Relaxed structures: Fm-3m Ir(100) on R-3m As(0001)

5 cells of Ir(100) on 3 of As(0001), with [001] along [1-210]; the film is strained by +2.1% and −1.8% in the plane and +0.0% along its normal. The learned potential PET-MAD placed the film on the substrate, for up to three pairs of terminations. DFT then relaxed up to 6 Å on each side of the interface, with the rest of the substrate held and the rest of the film rigid, and the same atoms of each slab alone.

The interface (As24Ir35), relaxed in r2SCAN+rVV10:
59
Lattice="3.7654 0 0 -1.8827 9.7827 0 0 0 40.32" pbc="T T F"
As 0.005 0.003 7.4
As 1.887 3.264 7.4
As 0.005 6.525 7.4
As 1.887 1.09 8.694
As 0.004 4.351 8.694
As 1.887 7.612 8.694
As 0.001 2.174 10.992
As 1.883 5.435 10.992
As 0.001 8.696 10.992
As 0 0 12.271
As 1.883 3.261 12.271
As 0 6.522 12.271
As 1.883 1.087 14.563
As 0 4.348 14.563
As 1.883 7.609 14.563
As -0.005 2.184 15.847
As 1.882 5.449 15.842
As -0.002 8.73 15.913
As -0.007 6.594 17.892
As 1.875 9.694 18.187
As 1.871 3.054 18.795
As -0.013 4.55 19.222
As 1.877 7.458 19.361
As 1.873 0.404 19.968
Ir 1.87 2.516 21.223
Ir -0.011 4.446 21.576
Ir 1.867 6.429 21.567
Ir -0.009 8.383 21.588
Ir -0.012 0.537 21.668
Ir -0.01 2.506 23.422
Ir 1.87 4.451 23.395
Ir -0.013 6.401 23.429
Ir 1.873 0.553 23.491
Ir 1.869 8.355 23.47
Ir 1.872 2.498 25.33
Ir -0.011 0.535 25.376
Ir -0.013 4.447 25.357
Ir 1.87 6.397 25.356
Ir -0.012 8.361 25.366
Ir 1.871 0.539 27.276
Ir -0.012 2.495 27.276
Ir 1.871 4.452 27.276
Ir -0.012 6.408 27.276
Ir 1.871 8.365 27.276
Ir -0.012 0.538 29.206
Ir 1.87 2.495 29.206
Ir -0.012 4.451 29.206
Ir 1.87 6.408 29.206
Ir -0.012 8.364 29.206
Ir 1.872 0.536 31.133
Ir -0.01 2.493 31.133
Ir 1.872 4.45 31.133
Ir -0.01 6.406 31.133
Ir 1.872 8.363 31.133
Ir -0.008 0.536 32.955
Ir 1.875 2.493 32.955
Ir -0.008 4.449 32.955
Ir 1.875 6.406 32.955
Ir -0.008 8.363 32.955

The strained slab of Fm-3m Ir(100) alone (Ir35), relaxed in r2SCAN+rVV10:
35
Lattice="3.7654 0 0 -1.8827 9.7827 0 0 0 25.6" pbc="T T F"
Ir -0.013 0.548 7.135
Ir 1.869 2.504 7.134
Ir -0.013 4.461 7.135
Ir 1.869 6.417 7.134
Ir -0.013 8.374 7.135
Ir 1.87 0.548 8.948
Ir -0.013 2.505 8.948
Ir 1.87 4.461 8.948
Ir -0.013 6.418 8.948
Ir 1.87 8.374 8.948
Ir -0.013 0.548 10.892
Ir 1.87 2.505 10.892
Ir -0.013 4.461 10.892
Ir 1.87 6.418 10.892
Ir -0.013 8.374 10.892
Ir 1.869 0.548 12.8
Ir -0.014 2.505 12.8
Ir 1.869 4.461 12.8
Ir -0.013 6.418 12.8
Ir 1.869 8.374 12.8
Ir -0.014 0.548 14.73
Ir 1.869 2.504 14.73
Ir -0.014 4.461 14.73
Ir 1.869 6.418 14.73
Ir -0.014 8.374 14.73
Ir 1.871 0.546 16.657
Ir -0.012 2.502 16.657
Ir 1.871 4.459 16.657
Ir -0.012 6.416 16.657
Ir 1.871 8.372 16.657
Ir -0.01 0.546 18.479
Ir 1.873 2.502 18.479
Ir -0.01 4.459 18.479
Ir 1.873 6.416 18.479
Ir -0.01 8.372 18.479
